Relaxed structures from a DFT study of the reaction AsH3(g) → AsH2* + H* (dissociative adsorption; AsH2 goes to the Al atom and H to the As atom) at two bonded surface atoms (bare Al and bare As) on clean AlAs(110)

They can include metastable forms and reference structures, such as a clean host or a free molecule. Learned potentials proposed many of the starting structures, and made any amorphous part.

A slab (Al30As31H15), relaxed in r2SCAN+rVV10 with the first 24 atoms held:
76
Lattice="12.0183 0 0 0 11.331 0 0 0 25" pbc="T T F"
H 0 0.912 6
H 4.006 0.912 6
H 8.012 0.912 6
H 2.003 3.366 6.041
H 6.009 3.366 6.041
H 10.015 3.366 6.041
H 0 6.578 6
H 4.006 6.578 6
H 8.012 6.578 6
H 2.003 9.031 6.041
H 6.009 9.031 6.041
H 10.015 9.031 6.041
Al 0 0 7.29
Al 4.006 0 7.29
Al 8.012 0 7.29
As 2.003 4.249 7.29
As 6.009 4.249 7.29
As 10.015 4.249 7.29
Al 0 5.665 7.29
Al 4.006 5.665 7.29
Al 8.012 5.665 7.29
As 2.003 9.915 7.29
As 6.009 9.915 7.29
As 10.015 9.915 7.29
As 0 1.349 9.315
As 8.013 1.347 9.315
As 4.008 1.351 9.314
Al 2.003 2.764 9.269
Al 6.011 2.765 9.27
Al 10.015 2.764 9.268
As 0.002 7.014 9.317
As 4.006 7.007 9.32
As 8.012 7.013 9.317
Al 2.007 8.425 9.266
Al 6.006 8.424 9.266
Al 10.016 8.425 9.266
As 2.003 4.159 11.299
As 6.012 4.16 11.3
As 10.017 4.161 11.299
Al 0.003 5.59 11.292
Al 4.007 5.587 11.3
Al 8.013 5.589 11.293
As 2.006 9.825 11.296
As 6.009 9.823 11.297
As 10.015 9.818 11.3
Al -0.001 11.249 11.283
Al 4.008 11.256 11.286
Al 8.014 11.25 11.286
As 0.004 1.36 13.282
As 4.008 1.378 13.283
As 8.01 1.365 13.282
As 0.006 7.026 13.303
As 4.006 7.009 13.297
As 8.01 7.026 13.303
Al 2.002 2.794 13.377
Al 6.011 2.8 13.382
Al 10.017 2.781 13.371
Al 2.019 8.443 13.363
Al 5.997 8.442 13.367
Al 10.017 8.442 13.375
Al 0.003 5.162 14.844
Al 8.007 5.165 14.848
Al 4.013 10.866 14.828
Al 8.029 10.856 14.834
Al 12.014 10.851 14.836
Al 3.999 5.321 15.054
As 1.993 3.993 15.505
As 6.011 4.006 15.508
As 10.015 4.002 15.505
As 2.011 9.694 15.494
As 6.016 9.698 15.493
As 10.02 9.675 15.512
As 3.927 6.636 17.275
H 4.947 7.675 17.642
H 2.679 7.353 17.696
H 4.079 5.713 18.451

A slab (Al30As31H15), relaxed in r2SCAN+rVV10 with the first 24 atoms held:
76
Lattice="12.0183 0 0 0 11.331 0 0 0 25" pbc="T T F"
H 0 0.912 6
H 4.006 0.912 6
H 8.012 0.912 6
H 2.003 3.366 6.041
H 6.009 3.366 6.041
H 10.015 3.366 6.041
H 0 6.578 6
H 4.006 6.578 6
H 8.012 6.578 6
H 2.003 9.031 6.041
H 6.009 9.031 6.041
H 10.015 9.031 6.041
Al 0 0 7.29
Al 4.006 0 7.29
Al 8.012 0 7.29
As 2.003 4.249 7.29
As 6.009 4.249 7.29
As 10.015 4.249 7.29
Al 0 5.665 7.29
Al 4.006 5.665 7.29
Al 8.012 5.665 7.29
As 2.003 9.915 7.29
As 6.009 9.915 7.29
As 10.015 9.915 7.29
As 0 1.348 9.316
As 8.013 1.348 9.315
As 4.006 1.35 9.314
Al 2.002 2.764 9.27
Al 6.01 2.763 9.268
Al 10.015 2.763 9.268
As 0.001 7.012 9.317
As 4.006 7.007 9.319
As 8.012 7.014 9.317
Al 2.006 8.425 9.266
Al 6.006 8.424 9.265
Al 10.017 8.426 9.266
As 2.001 4.16 11.301
As 6.01 4.159 11.297
As 10.014 4.16 11.299
Al 0 5.589 11.293
Al 4.005 5.584 11.299
Al 8.011 5.589 11.292
As 2.005 9.822 11.297
As 6.009 9.825 11.294
As 10.019 9.818 11.3
Al 8.017 11.247 11.283
Al 0.002 11.252 11.287
Al 4.005 11.256 11.286
As 0.005 1.368 13.285
As 4.004 1.377 13.283
As 8.011 1.356 13.282
As 0.003 7.025 13.303
As 4.007 7.009 13.293
As 8.008 7.024 13.303
Al 2.005 2.806 13.388
Al 6.014 2.79 13.372
Al 10.015 2.78 13.371
Al 2.015 8.441 13.367
Al 5.994 8.442 13.359
Al 10.014 8.442 13.375
Al 8.015 5.16 14.846
Al 8.013 10.847 14.837
Al 3.995 10.864 14.827
Al 11.998 10.857 14.834
Al 0.011 5.168 14.853
Al 4.028 5.328 15.058
As 2.012 4.018 15.517
As 6.025 3.988 15.499
As 10.023 4.001 15.507
As 1.991 9.699 15.493
As 5.995 9.689 15.492
As 10.008 9.673 15.514
As 4.202 6.688 17.259
H 3.427 7.941 17.544
H 5.558 7.118 17.73
H 3.797 5.871 18.453

A slab (Al30As31H15), relaxed in r2SCAN+rVV10 with the first 24 atoms held:
76
Lattice="12.0183 0 0 0 11.331 0 0 0 25" pbc="T T F"
H 0 0.912 6
H 4.006 0.912 6
H 8.012 0.912 6
H 2.003 3.366 6.041
H 6.009 3.366 6.041
H 10.015 3.366 6.041
H 0 6.578 6
H 4.006 6.578 6
H 8.012 6.578 6
H 2.003 9.031 6.041
H 6.009 9.031 6.041
H 10.015 9.031 6.041
Al 0 0 7.29
Al 4.006 0 7.29
Al 8.012 0 7.29
As 2.003 4.249 7.29
As 6.009 4.249 7.29
As 10.015 4.249 7.29
Al 0 5.665 7.29
Al 4.006 5.665 7.29
Al 8.012 5.665 7.29
As 2.003 9.915 7.29
As 6.009 9.915 7.29
As 10.015 9.915 7.29
As 0 1.345 9.319
As 4.008 1.344 9.319
As 8.01 1.351 9.313
Al 2.005 2.756 9.253
Al 6.007 2.766 9.269
Al 10.014 2.761 9.268
As 0.001 7.02 9.311
As 4.008 7.002 9.331
As 8.011 7.009 9.319
Al 2.013 8.425 9.269
Al 6.005 8.423 9.265
Al 10.009 8.425 9.262
As 2.007 4.18 11.261
As 6.01 4.161 11.297
As 10.011 4.162 11.3
Al 4.023 5.599 11.334
Al 8.005 5.594 11.303
Al 12.009 5.59 11.277
As 2.007 9.814 11.307
As 6.015 9.814 11.298
As 10.003 9.822 11.289
Al 4.015 11.24 11.289
Al 12.015 11.233 11.283
Al 8.007 11.258 11.287
Al 2.011 2.714 13.232
As 12.006 1.348 13.287
As 4.034 1.355 13.293
As 8.001 1.373 13.283
As 8.002 7.012 13.321
As 12.015 7.059 13.264
Al 6.01 2.831 13.392
Al 10.009 2.782 13.366
As 4.014 6.977 13.354
Al 2.051 8.442 13.393
Al 5.985 8.441 13.378
Al 9.991 8.456 13.365
Al 11.849 5.256 14.829
Al 0 10.824 14.83
Al 4.018 10.835 14.844
Al 8.01 10.856 14.832
Al 7.974 5.157 14.889
As 2.034 4.271 15.153
Al 4.183 5.606 15.415
As 6.015 3.977 15.536
As 9.984 3.973 15.539
As 2.006 9.688 15.517
As 6.021 9.679 15.51
As 10.009 9.676 15.501
H 1.844 3.331 16.318
H 2.548 6.994 17.411
As 4.051 6.814 17.544
H 3.87 5.463 18.229

A slab (Al30As31H15), relaxed in r2SCAN+rVV10 with the first 24 atoms held:
76
Lattice="12.0183 0 0 0 11.331 0 0 0 25" pbc="T T F"
H 0 0.912 6
H 4.006 0.912 6
H 8.012 0.912 6
H 2.003 3.366 6.041
H 6.009 3.366 6.041
H 10.015 3.366 6.041
H 0 6.578 6
H 4.006 6.578 6
H 8.012 6.578 6
H 2.003 9.031 6.041
H 6.009 9.031 6.041
H 10.015 9.031 6.041
Al 0 0 7.29
Al 4.006 0 7.29
Al 8.012 0 7.29
As 2.003 4.249 7.29
As 6.009 4.249 7.29
As 10.015 4.249 7.29
Al 0 5.665 7.29
Al 4.006 5.665 7.29
Al 8.012 5.665 7.29
As 2.003 9.915 7.29
As 6.009 9.915 7.29
As 10.015 9.915 7.29
As 0.001 1.346 9.32
As 4.009 1.344 9.32
As 8.009 1.35 9.312
Al 2.006 2.756 9.254
Al 6.007 2.766 9.268
Al 10.013 2.761 9.267
As 0.003 7.021 9.309
As 4.008 7.001 9.333
As 8.01 7.01 9.32
Al 2.014 8.426 9.269
Al 6.005 8.423 9.267
Al 10.011 8.424 9.262
As 2.007 4.183 11.261
As 6.009 4.161 11.295
As 10.011 4.166 11.296
Al 4.023 5.603 11.34
Al 8.004 5.595 11.304
Al 12.009 5.593 11.276
As 2.009 9.811 11.308
As 6.016 9.812 11.301
As 10.007 9.821 11.289
Al 0 11.235 11.284
Al 4.015 11.239 11.289
Al 8.009 11.254 11.282
Al 2.015 2.724 13.236
As 4.029 1.356 13.291
As 8.007 1.372 13.273
As 12.009 1.359 13.283
As 8 7.01 13.326
As 12.014 7.06 13.264
Al 6.013 2.82 13.381
Al 10.009 2.786 13.362
As 4.014 6.973 13.371
Al 2.05 8.44 13.395
Al 5.982 8.44 13.385
Al 9.989 8.456 13.366
Al 11.854 5.257 14.828
Al 4.011 10.837 14.845
Al 12.007 10.836 14.825
Al 8.006 10.862 14.828
Al 7.978 5.149 14.886
As 2.039 4.276 15.163
Al 4.212 5.59 15.427
As 6.029 3.949 15.526
As 9.991 3.972 15.536
As 1.991 9.696 15.512
As 6.019 9.689 15.51
As 10.004 9.682 15.499
H 1.843 3.332 16.323
H 3.592 7.911 17.165
H 5.505 6.953 17.62
As 4.04 6.554 17.669
